Relaxed crystal structures

Pd8Zn2P (P4/mmm), relaxed in r2SCAN:
{"group": "P4/mmm", "cell": {"a": 3.884, "c": 10.691}, "sites": [["Pd", "2e", 0, 0.5, 0.5], ["Pd", "2g", 0, 0, 0.3173], ["Pd", "4i", 0, 0.5, 0.1318], ["Zn", "2h", 0.5, 0.5, 0.3182], ["P", "1a", 0, 0, 0]]}

PdP2 (Pa-3), relaxed in r2SCAN:
{"group": "Pa-3", "cell": {"a": 5.741}, "sites": [["Pd", "4a", 0, 0, 0], ["P", "8c", 0.3907, 0.3907, 0.3907]]}

Pd2As3P (R-3), relaxed in r2SCAN:
{"group": "R-3", "cell": {"a": 8.373, "c": 10.463}, "sites": [["Pd", "3a", 0, 0, 0], ["Pd", "9e", 0.5, 0, 0], ["As", "18f", 0.9109, 0.3228, 0.2044], ["P", "6c", 0, 0, 0.3933]]}

PdGeP (P213), relaxed in r2SCAN:
{"group": "P2_13", "cell": {"a": 5.91}, "sites": [["Pd", "4a", 0.988, 0.988, 0.988], ["P", "4a", 0.3825, 0.3825, 0.3825], ["Ge", "4a", 0.611, 0.611, 0.611]]}

PdAsP (P213), relaxed in r2SCAN:
{"group": "P2_13", "cell": {"a": 5.885}, "sites": [["Pd", "4a", 0.9917, 0.9917, 0.9917], ["P", "4a", 0.3872, 0.3872, 0.3872], ["As", "4a", 0.613, 0.613, 0.613]]}
